Relaxed structures from a DFT study of the reaction BH2* → BH* + H* (decomposition of an adsorbed fragment; the group's H moves to a surface Si atom that is three or more bonds from its site, and its B atom bonds to a surface Si atom that is two bonds from its site) at the two atoms of one dimer (Si-BH2 and Si-H) on otherwise clean Si(001)-2×1, with one P atom in the nearest like top site that isn't bonded to the site

They can include metastable forms and reference structures, such as a clean host or a free molecule. Learned potentials proposed many of the starting structures, and made any amorphous part.

A slab (BH35PSi111, net moment 1 μB), relaxed in r2SCAN+rVV10 with the first 64 atoms held:
148
Lattice="15.3748 0 0 0 15.3748 0 0 0 25" pbc="T T F"
H 1.922 0.789 6
H 5.766 0.789 6
H 9.609 0.789 6
H 13.453 0.789 6
H 1.922 3.055 6
H 5.766 3.055 6
H 9.609 3.055 6
H 13.453 3.055 6
H 1.922 4.633 6
H 5.766 4.633 6
H 9.609 4.633 6
H 13.453 4.633 6
H 1.922 6.899 6
H 5.766 6.899 6
H 9.609 6.899 6
H 13.453 6.899 6
H 1.922 8.476 6
H 5.766 8.476 6
H 9.609 8.476 6
H 13.453 8.476 6
H 1.922 10.742 6
H 5.766 10.742 6
H 9.609 10.742 6
H 13.453 10.742 6
H 1.922 12.32 6
H 5.766 12.32 6
H 9.609 12.32 6
H 13.453 12.32 6
H 1.922 14.586 6
H 5.766 14.586 6
H 9.609 14.586 6
H 13.453 14.586 6
Si 1.922 1.922 6.968
Si 5.766 1.922 6.968
Si 9.609 1.922 6.968
Si 13.453 1.922 6.968
Si 1.922 5.766 6.968
Si 5.766 5.766 6.968
Si 9.609 5.766 6.968
Si 13.453 5.766 6.968
Si 1.922 9.609 6.968
Si 5.766 9.609 6.968
Si 9.609 9.609 6.968
Si 13.453 9.609 6.968
Si 1.922 13.453 6.968
Si 5.766 13.453 6.968
Si 9.609 13.453 6.968
Si 13.453 13.453 6.968
Si 0 1.922 8.327
Si 3.844 1.922 8.327
Si 7.687 1.922 8.327
Si 11.531 1.922 8.327
Si 0 5.766 8.327
Si 3.844 5.766 8.327
Si 7.687 5.766 8.327
Si 11.531 5.766 8.327
Si 0 9.609 8.327
Si 3.844 9.609 8.327
Si 7.687 9.609 8.327
Si 11.531 9.609 8.327
Si 0 13.453 8.327
Si 3.844 13.453 8.327
Si 7.687 13.453 8.327
Si 11.531 13.453 8.327
Si 3.873 0 9.699
Si 15.31 -0.001 9.683
Si 3.902 3.845 9.681
Si 7.663 3.846 9.682
Si 15.353 3.843 9.686
Si 11.576 3.85 9.688
Si 3.858 7.679 9.676
Si 7.641 7.688 9.682
Si 11.568 7.685 9.674
Si 15.32 7.686 9.679
Si 3.894 11.538 9.667
Si 7.677 11.531 9.682
Si 11.595 11.534 9.681
Si 15.356 11.533 9.684
Si 7.632 15.373 9.694
Si 11.532 15.368 9.7
Si 1.892 0 10.941
Si 1.949 3.842 10.941
Si 1.897 7.685 10.941
Si 9.61 7.691 10.931
Si 1.951 11.534 10.938
Si 9.642 11.543 10.945
Si 9.617 3.866 10.953
Si 9.569 15.353 10.987
Si 5.786 3.841 11.139
Si 13.47 3.844 11.137
Si 5.739 7.661 11.118
Si 13.439 7.688 11.137
Si 13.483 11.534 11.141
Si 5.778 11.554 11.106
Si 13.421 15.368 11.143
Si 5.758 0.002 11.172
Si 9.758 9.613 12.228
Si 1.922 1.921 12.27
Si 9.579 1.935 12.254
Si 1.921 5.763 12.268
Si 9.597 5.796 12.271
Si 1.937 9.611 12.263
Si 9.587 13.425 12.333
Si 1.917 13.453 12.269
Si 13.454 1.923 12.543
Si 13.453 5.761 12.542
Si 5.702 9.612 12.453
Si 13.476 9.61 12.543
Si 5.781 1.941 12.576
Si 5.766 5.756 12.562
Si 5.771 13.436 12.573
Si 13.439 13.45 12.559
Si 7.799 9.539 13.506
Si 0.103 1.812 13.805
Si 7.839 1.948 13.799
Si 11.404 1.946 13.764
Si 3.738 2.032 13.807
Si 3.735 5.649 13.806
Si 7.814 5.746 13.802
Si 11.406 5.78 13.764
Si 0.104 5.874 13.802
Si 0.124 9.504 13.793
Si 3.745 9.72 13.809
Si 11.471 9.691 13.809
Si 3.733 13.343 13.803
Si 11.424 13.305 13.835
Si 0.1 13.558 13.804
Si 7.778 13.47 13.882
Si 2.856 0 14.538
Si 0.984 3.843 14.538
Si 2.863 7.685 14.532
Si 0.998 11.534 14.536
Si 10.51 15.32 14.547
Si 8.674 11.391 14.723
Si 10.614 3.862 14.884
Si 8.486 7.739 14.987
Si 10.874 7.729 14.959
P 8.31 3.858 15.062
Si 8.3 0.038 15.182
Si 3.205 3.841 15.268
Si 0.64 7.691 15.255
Si 3.223 11.534 15.27
Si 10.979 11.481 15.296
Si 0.63 15.372 15.26
B 7.674 9.475 15.626
H 6.505 9.617 15.834
H 8.462 10.115 16.322
H 11.37 7.701 16.366

A slab (BH35PSi111, net moment 1 μB), relaxed in r2SCAN+rVV10 with the first 64 atoms held:
148
Lattice="15.3748 0 0 0 15.3748 0 0 0 25" pbc="T T F"
H 1.922 0.789 6
H 5.766 0.789 6
H 9.609 0.789 6
H 13.453 0.789 6
H 1.922 3.055 6
H 5.766 3.055 6
H 9.609 3.055 6
H 13.453 3.055 6
H 1.922 4.633 6
H 5.766 4.633 6
H 9.609 4.633 6
H 13.453 4.633 6
H 1.922 6.899 6
H 5.766 6.899 6
H 9.609 6.899 6
H 13.453 6.899 6
H 1.922 8.476 6
H 5.766 8.476 6
H 9.609 8.476 6
H 13.453 8.476 6
H 1.922 10.742 6
H 5.766 10.742 6
H 9.609 10.742 6
H 13.453 10.742 6
H 1.922 12.32 6
H 5.766 12.32 6
H 9.609 12.32 6
H 13.453 12.32 6
H 1.922 14.586 6
H 5.766 14.586 6
H 9.609 14.586 6
H 13.453 14.586 6
Si 1.922 1.922 6.968
Si 5.766 1.922 6.968
Si 9.609 1.922 6.968
Si 13.453 1.922 6.968
Si 1.922 5.766 6.968
Si 5.766 5.766 6.968
Si 9.609 5.766 6.968
Si 13.453 5.766 6.968
Si 1.922 9.609 6.968
Si 5.766 9.609 6.968
Si 9.609 9.609 6.968
Si 13.453 9.609 6.968
Si 1.922 13.453 6.968
Si 5.766 13.453 6.968
Si 9.609 13.453 6.968
Si 13.453 13.453 6.968
Si 0 1.922 8.327
Si 3.844 1.922 8.327
Si 7.687 1.922 8.327
Si 11.531 1.922 8.327
Si 0 5.766 8.327
Si 3.844 5.766 8.327
Si 7.687 5.766 8.327
Si 11.531 5.766 8.327
Si 0 9.609 8.327
Si 3.844 9.609 8.327
Si 7.687 9.609 8.327
Si 11.531 9.609 8.327
Si 0 13.453 8.327
Si 3.844 13.453 8.327
Si 7.687 13.453 8.327
Si 11.531 13.453 8.327
Si 3.909 0.001 9.685
Si 7.669 -0.001 9.686
Si 11.589 0 9.686
Si 15.353 0.001 9.69
Si 3.861 3.844 9.683
Si 7.634 3.844 9.681
Si 11.563 3.842 9.672
Si 15.317 3.842 9.68
Si 3.907 7.686 9.685
Si 7.657 7.688 9.677
Si 11.582 7.687 9.684
Si 15.354 7.687 9.688
Si 3.867 11.531 9.689
Si 7.63 11.531 9.687
Si 11.546 11.532 9.685
Si 15.315 11.532 9.679
Si 1.952 0 10.941
Si 1.894 3.842 10.941
Si 9.602 3.845 10.922
Si 1.951 7.686 10.942
Si 9.617 7.691 10.932
Si 1.893 11.531 10.939
Si 9.633 15.365 10.947
Si 9.585 11.526 10.953
Si 5.797 0.003 11.148
Si 5.741 3.846 11.133
Si 13.432 3.838 11.135
Si 5.792 7.686 11.149
Si 13.468 7.684 11.143
Si 13.427 11.537 11.133
Si 13.472 0.005 11.154
Si 5.745 11.529 11.151
Si 9.646 1.926 12.239
Si 9.611 5.763 12.223
Si 1.923 1.921 12.27
Si 1.923 5.764 12.269
Si 1.921 9.61 12.267
Si 9.571 9.601 12.261
Si 9.603 13.448 12.281
Si 1.92 13.453 12.266
Si 13.451 5.754 12.544
Si 13.459 9.616 12.537
Si 5.763 1.936 12.552
Si 13.439 1.932 12.565
Si 5.774 5.752 12.554
Si 5.778 9.607 12.563
Si 5.765 13.457 12.558
Si 13.45 13.451 12.555
Si 7.832 2.048 13.743
Si 7.849 5.688 13.745
Si 11.39 5.765 13.746
Si 3.736 1.817 13.811
Si 11.392 1.863 13.805
Si 0.103 2.031 13.802
Si 0.104 5.653 13.802
Si 3.741 5.869 13.806
Si 3.739 9.502 13.8
Si 11.41 9.587 13.756
Si 0.105 9.719 13.803
Si 7.816 9.658 13.813
Si 0.106 13.343 13.803
Si 7.791 13.368 13.818
Si 3.733 13.562 13.805
Si 11.422 13.561 13.814
Si 0.981 0.001 14.539
Si 2.847 3.845 14.544
Si 0.985 7.685 14.533
Si 2.852 11.53 14.537
Si 8.702 0.023 14.558
Si 10.481 11.568 14.552
Si 10.661 3.835 14.862
Si 8.297 7.654 14.988
Si 10.78 7.676 14.979
P 8.348 3.856 15.064
Si 10.918 0.021 15.226
Si 8.273 11.52 15.247
Si 3.205 -0.001 15.264
Si 0.622 3.841 15.266
Si 3.209 7.688 15.256
Si 0.627 11.531 15.265
H 11.398 7.677 16.341
B 8.897 7.617 16.837
H 9.143 6.571 17.357
H 9.105 8.641 17.416

A slab (BH37PSi111, net moment 1 μB), relaxed in r2SCAN+rVV10 with the first 64 atoms held:
150
Lattice="15.3748 0 0 0 15.3748 0 0 0 22.5" pbc="T T F"
H 1.922 0.789 6
H 5.766 0.789 6
H 9.609 0.789 6
H 13.453 0.789 6
H 1.922 3.055 6
H 5.766 3.055 6
H 9.609 3.055 6
H 13.453 3.055 6
H 1.922 4.633 6
H 5.766 4.633 6
H 9.609 4.633 6
H 13.453 4.633 6
H 1.922 6.899 6
H 5.766 6.899 6
H 9.609 6.899 6
H 13.453 6.899 6
H 1.922 8.476 6
H 5.766 8.476 6
H 9.609 8.476 6
H 13.453 8.476 6
H 1.922 10.742 6
H 5.766 10.742 6
H 9.609 10.742 6
H 13.453 10.742 6
H 1.922 12.32 6
H 5.766 12.32 6
H 9.609 12.32 6
H 13.453 12.32 6
H 1.922 14.586 6
H 5.766 14.586 6
H 9.609 14.586 6
H 13.453 14.586 6
Si 1.922 1.922 6.968
Si 5.766 1.922 6.968
Si 9.609 1.922 6.968
Si 13.453 1.922 6.968
Si 1.922 5.766 6.968
Si 5.766 5.766 6.968
Si 9.609 5.766 6.968
Si 13.453 5.766 6.968
Si 1.922 9.609 6.968
Si 5.766 9.609 6.968
Si 9.609 9.609 6.968
Si 13.453 9.609 6.968
Si 1.922 13.453 6.968
Si 5.766 13.453 6.968
Si 9.609 13.453 6.968
Si 13.453 13.453 6.968
Si 0 1.922 8.327
Si 3.844 1.922 8.327
Si 7.687 1.922 8.327
Si 11.531 1.922 8.327
Si 0 5.766 8.327
Si 3.844 5.766 8.327
Si 7.687 5.766 8.327
Si 11.531 5.766 8.327
Si 0 9.609 8.327
Si 3.844 9.609 8.327
Si 7.687 9.609 8.327
Si 11.531 9.609 8.327
Si 0 13.453 8.327
Si 3.844 13.453 8.327
Si 7.687 13.453 8.327
Si 11.531 13.453 8.327
Si 3.872 0.003 9.695
Si 15.313 0.002 9.682
Si 3.895 3.843 9.675
Si 7.659 3.846 9.678
Si 11.579 3.849 9.683
Si 15.349 3.843 9.688
Si 3.867 7.682 9.683
Si 7.646 7.689 9.688
Si 11.567 7.684 9.674
Si 15.324 7.685 9.678
Si 3.896 11.533 9.672
Si 7.668 11.529 9.681
Si 11.588 11.533 9.681
Si 15.357 11.532 9.685
Si 7.637 15.373 9.697
Si 11.536 15.37 9.696
Si 1.893 0.004 10.94
Si 1.945 3.842 10.941
Si 9.617 3.865 10.937
Si 1.901 7.687 10.943
Si 9.614 7.686 10.939
Si 1.95 11.533 10.942
Si 9.632 11.537 10.943
Si 9.581 15.359 10.989
Si 13.423 0.004 11.137
Si 5.776 3.84 11.126
Si 13.465 3.845 11.141
Si 5.748 7.672 11.135
Si 13.442 7.678 11.13
Si 5.778 11.539 11.12
Si 13.478 11.533 11.137
Si 5.753 0.009 11.164
Si 9.58 1.944 12.245
Si 9.713 9.609 12.234
Si 1.918 1.922 12.273
Si 1.915 5.764 12.269
Si 9.591 5.785 12.263
Si 1.94 9.61 12.268
Si 9.559 13.421 12.314
Si 1.915 13.456 12.265
Si 5.755 5.747 12.547
Si 5.732 9.61 12.504
Si 13.493 9.601 12.527
Si 13.454 13.458 12.543
Si 5.773 1.948 12.566
Si 13.443 1.926 12.552
Si 13.438 5.76 12.552
Si 5.751 13.443 12.552
Si 7.826 9.57 13.588
Si 0.098 1.812 13.806
Si 3.735 2.04 13.808
Si 7.833 1.979 13.787
Si 11.384 1.976 13.771
Si 3.73 5.653 13.802
Si 7.798 5.731 13.773
Si 11.381 5.765 13.772
Si 0.096 5.872 13.801
Si 0.126 9.497 13.797
Si 11.476 9.598 13.771
Si 3.745 9.722 13.818
Si 3.725 13.348 13.798
Si 7.753 13.441 13.837
Si 11.421 13.401 13.788
Si 0.104 13.561 13.802
Si 2.859 0.008 14.539
Si 0.979 3.844 14.54
Si 2.862 7.687 14.535
Si 0.991 11.53 14.536
Si 10.452 15.372 14.546
Si 10.605 3.87 14.956
Si 8.42 7.709 14.965
Si 10.802 7.696 14.972
Si 8.406 11.439 14.959
Si 10.788 11.485 14.99
Si 8.247 0.032 15.126
P 8.278 3.867 15.067
Si 0.633 -0.001 15.263
Si 3.199 3.848 15.268
Si 0.636 7.685 15.261
Si 3.213 11.541 15.268
B 7.713 9.563 15.788
H 6.558 9.58 16.098
H 11.08 3.851 16.368
H 11.327 7.703 16.369
H 11.313 11.486 16.386
H 8.608 9.588 16.594

A slab (BH35PSi111, net moment 1 μB), relaxed in r2SCAN+rVV10 with the first 64 atoms held:
148
Lattice="15.3748 0 0 0 15.3748 0 0 0 22.5" pbc="T T F"
H 1.922 0.789 6
H 5.766 0.789 6
H 9.609 0.789 6
H 13.453 0.789 6
H 1.922 3.055 6
H 5.766 3.055 6
H 9.609 3.055 6
H 13.453 3.055 6
H 1.922 4.633 6
H 5.766 4.633 6
H 9.609 4.633 6
H 13.453 4.633 6
H 1.922 6.899 6
H 5.766 6.899 6
H 9.609 6.899 6
H 13.453 6.899 6
H 1.922 8.476 6
H 5.766 8.476 6
H 9.609 8.476 6
H 13.453 8.476 6
H 1.922 10.742 6
H 5.766 10.742 6
H 9.609 10.742 6
H 13.453 10.742 6
H 1.922 12.32 6
H 5.766 12.32 6
H 9.609 12.32 6
H 13.453 12.32 6
H 1.922 14.586 6
H 5.766 14.586 6
H 9.609 14.586 6
H 13.453 14.586 6
Si 1.922 1.922 6.968
Si 5.766 1.922 6.968
Si 9.609 1.922 6.968
Si 13.453 1.922 6.968
Si 1.922 5.766 6.968
Si 5.766 5.766 6.968
Si 9.609 5.766 6.968
Si 13.453 5.766 6.968
Si 1.922 9.609 6.968
Si 5.766 9.609 6.968
Si 9.609 9.609 6.968
Si 13.453 9.609 6.968
Si 1.922 13.453 6.968
Si 5.766 13.453 6.968
Si 9.609 13.453 6.968
Si 13.453 13.453 6.968
Si 0 1.922 8.327
Si 3.844 1.922 8.327
Si 7.687 1.922 8.327
Si 11.531 1.922 8.327
Si 0 5.766 8.327
Si 3.844 5.766 8.327
Si 7.687 5.766 8.327
Si 11.531 5.766 8.327
Si 0 9.609 8.327
Si 3.844 9.609 8.327
Si 7.687 9.609 8.327
Si 11.531 9.609 8.327
Si 0 13.453 8.327
Si 3.844 13.453 8.327
Si 7.687 13.453 8.327
Si 11.531 13.453 8.327
Si 3.873 0 9.699
Si 15.31 -0.001 9.683
Si 3.902 3.844 9.68
Si 7.663 3.846 9.682
Si 11.577 3.85 9.687
Si 15.354 3.843 9.686
Si 3.859 7.679 9.677
Si 7.642 7.688 9.682
Si 11.567 7.685 9.674
Si 15.319 7.686 9.679
Si 3.895 11.538 9.668
Si 7.676 11.531 9.683
Si 11.594 11.534 9.682
Si 15.356 11.532 9.684
Si 7.632 15.373 9.694
Si 11.533 15.368 9.699
Si 1.892 0 10.94
Si 1.949 3.842 10.941
Si 1.897 7.686 10.941
Si 9.61 7.692 10.932
Si 1.951 11.534 10.938
Si 9.642 11.542 10.947
Si 9.618 3.866 10.952
Si 9.57 15.353 10.986
Si 5.785 3.841 11.138
Si 13.47 3.844 11.136
Si 5.74 7.662 11.119
Si 13.439 7.688 11.137
Si 13.482 11.533 11.141
Si 5.778 11.553 11.107
Si 13.421 15.369 11.142
Si 5.757 0.002 11.171
Si 9.753 9.612 12.232
Si 1.922 1.921 12.27
Si 9.58 1.935 12.253
Si 1.921 5.764 12.268
Si 9.597 5.796 12.27
Si 1.937 9.611 12.263
Si 9.587 13.425 12.332
Si 1.917 13.453 12.269
Si 13.454 1.924 12.542
Si 13.453 5.761 12.542
Si 5.703 9.612 12.457
Si 13.474 9.61 12.543
Si 5.781 1.941 12.575
Si 5.765 5.755 12.561
Si 5.77 13.437 12.572
Si 13.439 13.451 12.558
Si 7.797 9.541 13.516
Si 0.103 1.813 13.804
Si 7.839 1.949 13.797
Si 11.404 1.947 13.763
Si 3.738 2.032 13.807
Si 3.735 5.649 13.806
Si 7.814 5.745 13.799
Si 11.406 5.781 13.763
Si 0.104 5.874 13.802
Si 0.123 9.505 13.793
Si 3.744 9.721 13.809
Si 11.469 9.691 13.81
Si 3.732 13.343 13.803
Si 11.424 13.305 13.833
Si 0.099 13.558 13.804
Si 7.777 13.472 13.879
Si 2.855 0 14.538
Si 0.983 3.844 14.538
Si 2.863 7.684 14.533
Si 0.997 11.534 14.536
Si 10.512 15.321 14.546
Si 8.673 11.396 14.72
Si 10.614 3.862 14.883
Si 8.484 7.735 14.99
Si 10.872 7.728 14.959
P 8.31 3.858 15.061
Si 8.302 0.038 15.177
Si 3.205 3.841 15.268
Si 0.639 7.692 15.255
Si 3.221 11.535 15.271
Si 10.977 11.483 15.293
Si 0.629 15.373 15.26
B 7.679 9.471 15.64
H 6.512 9.614 15.859
H 8.48 10.089 16.335
H 11.37 7.698 16.366

A slab (BH35PSi111, net moment 1 μB), relaxed in r2SCAN+rVV10 with the first 64 atoms held:
148
Lattice="15.3748 0 0 0 15.3748 0 0 0 22.5" pbc="T T F"
H 1.922 0.789 6
H 5.766 0.789 6
H 9.609 0.789 6
H 13.453 0.789 6
H 1.922 3.055 6
H 5.766 3.055 6
H 9.609 3.055 6
H 13.453 3.055 6
H 1.922 4.633 6
H 5.766 4.633 6
H 9.609 4.633 6
H 13.453 4.633 6
H 1.922 6.899 6
H 5.766 6.899 6
H 9.609 6.899 6
H 13.453 6.899 6
H 1.922 8.476 6
H 5.766 8.476 6
H 9.609 8.476 6
H 13.453 8.476 6
H 1.922 10.742 6
H 5.766 10.742 6
H 9.609 10.742 6
H 13.453 10.742 6
H 1.922 12.32 6
H 5.766 12.32 6
H 9.609 12.32 6
H 13.453 12.32 6
H 1.922 14.586 6
H 5.766 14.586 6
H 9.609 14.586 6
H 13.453 14.586 6
Si 1.922 1.922 6.968
Si 5.766 1.922 6.968
Si 9.609 1.922 6.968
Si 13.453 1.922 6.968
Si 1.922 5.766 6.968
Si 5.766 5.766 6.968
Si 9.609 5.766 6.968
Si 13.453 5.766 6.968
Si 1.922 9.609 6.968
Si 5.766 9.609 6.968
Si 9.609 9.609 6.968
Si 13.453 9.609 6.968
Si 1.922 13.453 6.968
Si 5.766 13.453 6.968
Si 9.609 13.453 6.968
Si 13.453 13.453 6.968
Si 0 1.922 8.327
Si 3.844 1.922 8.327
Si 7.687 1.922 8.327
Si 11.531 1.922 8.327
Si 0 5.766 8.327
Si 3.844 5.766 8.327
Si 7.687 5.766 8.327
Si 11.531 5.766 8.327
Si 0 9.609 8.327
Si 3.844 9.609 8.327
Si 7.687 9.609 8.327
Si 11.531 9.609 8.327
Si 0 13.453 8.327
Si 3.844 13.453 8.327
Si 7.687 13.453 8.327
Si 11.531 13.453 8.327
Si 3.883 -0.002 9.704
Si 15.315 0.001 9.683
Si 3.893 3.849 9.686
Si 7.658 3.847 9.683
Si 11.561 3.85 9.693
Si 15.351 3.843 9.691
Si 3.864 7.676 9.671
Si 7.642 7.687 9.679
Si 11.569 7.681 9.666
Si 15.335 7.683 9.67
Si 3.88 11.538 9.665
Si 7.668 11.532 9.677
Si 11.581 11.54 9.677
Si 15.358 11.535 9.683
Si 7.648 15.371 9.704
Si 11.532 15.367 9.708
Si 1.898 0.002 10.939
Si 1.907 7.684 10.936
Si 9.615 7.682 10.921
Si 9.63 11.551 10.942
Si 1.94 3.847 10.958
Si 9.602 3.87 10.969
Si 1.942 11.529 10.954
Si 9.58 15.344 11.019
Si 13.429 0.004 11.145
Si 13.459 3.835 11.135
Si 5.782 3.856 11.14
Si 5.741 7.653 11.112
Si 13.453 7.676 11.108
Si 13.475 11.547 11.122
Si 5.764 11.551 11.091
Si 5.774 15.371 11.182
Si 9.708 9.61 12.199
Si 1.922 1.917 12.277
Si 9.597 1.937 12.273
Si 1.956 5.776 12.273
Si 9.577 5.806 12.287
Si 1.978 9.597 12.264
Si 1.921 13.459 12.272
Si 5.702 9.61 12.424
Si 9.567 13.405 12.363
Si 13.433 5.761 12.525
Si 13.494 9.606 12.484
Si 13.449 1.927 12.563
Si 5.771 1.952 12.566
Si 5.773 5.761 12.579
Si 5.77 13.419 12.576
Si 13.465 13.455 12.553
Si 7.785 9.571 13.469
Si 11.49 9.594 13.719
Si 0.106 1.804 13.814
Si 11.397 1.942 13.791
Si 3.741 2.029 13.814
Si 7.821 2.042 13.787
Si 3.732 5.706 13.803
Si 0.091 5.804 13.764
Si 7.813 5.805 13.849
Si 11.395 5.788 13.762
Si 0.12 9.574 13.751
Si 3.755 9.667 13.791
Si 3.736 13.346 13.804
Si 11.439 13.425 13.809
Si 0.112 13.574 13.815
Si 7.758 13.307 13.914
Si 2.862 0 14.548
Si 1.025 3.815 14.539
Si 1.045 11.565 14.53
Si 8.432 0.008 14.855
Si 10.637 3.876 14.896
Si 0.825 7.69 14.947
Si 10.832 11.467 14.921
Si 10.73 15.369 14.879
Si 3.225 7.691 14.971
Si 10.843 7.724 14.962
Si 8.459 7.834 15.035
P 8.325 3.896 15.089
Si 8.47 11.29 15.064
Si 3.235 3.863 15.236
Si 3.258 11.51 15.229
Si 0.635 0.002 15.277
B 7.614 9.563 15.595
H 6.43 9.579 15.785
H 11.405 7.738 16.344
H 3.715 7.698 16.38

A slab (BH35PSi111, net moment 1 μB), relaxed in r2SCAN+rVV10 with the first 64 atoms held:
148
Lattice="15.3748 0 0 0 15.3748 0 0 0 22.5" pbc="T T F"
H 1.922 0.789 6
H 5.766 0.789 6
H 9.609 0.789 6
H 13.453 0.789 6
H 1.922 3.055 6
H 5.766 3.055 6
H 9.609 3.055 6
H 13.453 3.055 6
H 1.922 4.633 6
H 5.766 4.633 6
H 9.609 4.633 6
H 13.453 4.633 6
H 1.922 6.899 6
H 5.766 6.899 6
H 9.609 6.899 6
H 13.453 6.899 6
H 1.922 8.476 6
H 5.766 8.476 6
H 9.609 8.476 6
H 13.453 8.476 6
H 1.922 10.742 6
H 5.766 10.742 6
H 9.609 10.742 6
H 13.453 10.742 6
H 1.922 12.32 6
H 5.766 12.32 6
H 9.609 12.32 6
H 13.453 12.32 6
H 1.922 14.586 6
H 5.766 14.586 6
H 9.609 14.586 6
H 13.453 14.586 6
Si 1.922 1.922 6.968
Si 5.766 1.922 6.968
Si 9.609 1.922 6.968
Si 13.453 1.922 6.968
Si 1.922 5.766 6.968
Si 5.766 5.766 6.968
Si 9.609 5.766 6.968
Si 13.453 5.766 6.968
Si 1.922 9.609 6.968
Si 5.766 9.609 6.968
Si 9.609 9.609 6.968
Si 13.453 9.609 6.968
Si 1.922 13.453 6.968
Si 5.766 13.453 6.968
Si 9.609 13.453 6.968
Si 13.453 13.453 6.968
Si 0 1.922 8.327
Si 3.844 1.922 8.327
Si 7.687 1.922 8.327
Si 11.531 1.922 8.327
Si 0 5.766 8.327
Si 3.844 5.766 8.327
Si 7.687 5.766 8.327
Si 11.531 5.766 8.327
Si 0 9.609 8.327
Si 3.844 9.609 8.327
Si 7.687 9.609 8.327
Si 11.531 9.609 8.327
Si 0 13.453 8.327
Si 3.844 13.453 8.327
Si 7.687 13.453 8.327
Si 11.531 13.453 8.327
Si 15.32 0.001 9.683
Si 7.656 3.847 9.684
Si 15.346 3.844 9.692
Si 3.878 3.85 9.692
Si 11.562 3.85 9.695
Si 3.864 7.677 9.669
Si 7.647 7.688 9.676
Si 11.571 7.681 9.666
Si 15.339 7.682 9.672
Si 3.88 11.538 9.665
Si 7.666 11.532 9.678
Si 11.579 11.54 9.676
Si 15.358 11.535 9.682
Si 3.887 15.37 9.699
Si 7.655 15.369 9.701
Si 11.536 15.366 9.707
Si 1.908 0 10.937
Si 1.913 7.682 10.941
Si 9.617 7.683 10.921
Si 9.628 11.551 10.943
Si 1.925 3.855 10.974
Si 9.6 3.869 10.97
Si 1.944 11.531 10.952
Si 9.585 15.344 11.019
Si 13.431 0.004 11.144
Si 13.457 3.837 11.143
Si 5.773 3.856 11.136
Si 5.745 7.661 11.104
Si 13.454 7.675 11.11
Si 5.762 11.549 11.093
Si 13.473 11.548 11.119
Si 5.78 15.361 11.172
Si 9.707 9.61 12.201
Si 1.888 1.915 12.269
Si 9.603 1.936 12.275
Si 1.919 5.783 12.296
Si 9.575 5.806 12.287
Si 1.977 9.6 12.257
Si 1.921 13.459 12.275
Si 5.699 9.609 12.428
Si 9.57 13.406 12.362
Si 5.789 1.941 12.548
Si 13.432 5.767 12.534
Si 13.492 9.609 12.48
Si 13.464 13.454 12.55
Si 13.452 1.923 12.566
Si 5.787 5.769 12.567
Si 5.769 13.418 12.579
Si 7.783 9.571 13.47
Si 0.119 9.581 13.739
Si 11.49 9.595 13.719
Si 0.11 1.811 13.806
Si 3.748 1.935 13.765
Si 11.403 1.945 13.793
Si 7.826 2.039 13.787
Si 0.079 5.801 13.789
Si 3.747 5.791 13.781
Si 11.392 5.789 13.763
Si 3.747 9.672 13.791
Si 3.736 13.327 13.815
Si 11.441 13.427 13.809
Si 0.108 13.567 13.816
Si 7.815 5.808 13.852
Si 7.761 13.306 13.913
Si 1.045 11.561 14.526
Si 2.813 15.327 14.554
Si 8.443 0.006 14.846
Si 0.73 3.82 14.832
Si 3.036 3.853 14.883
Si 10.636 3.877 14.897
Si 10.834 11.468 14.922
Si 10.74 15.372 14.886
Si 0.78 7.706 14.965
Si 3.181 7.724 14.992
Si 10.843 7.725 14.963
Si 8.46 7.838 15.038
P 8.32 3.894 15.088
Si 8.473 11.291 15.063
Si 3.258 11.501 15.245
Si 0.595 -0.001 15.277
B 7.614 9.568 15.598
H 6.43 9.584 15.79
H 11.404 7.739 16.346
H 3.697 7.718 16.39
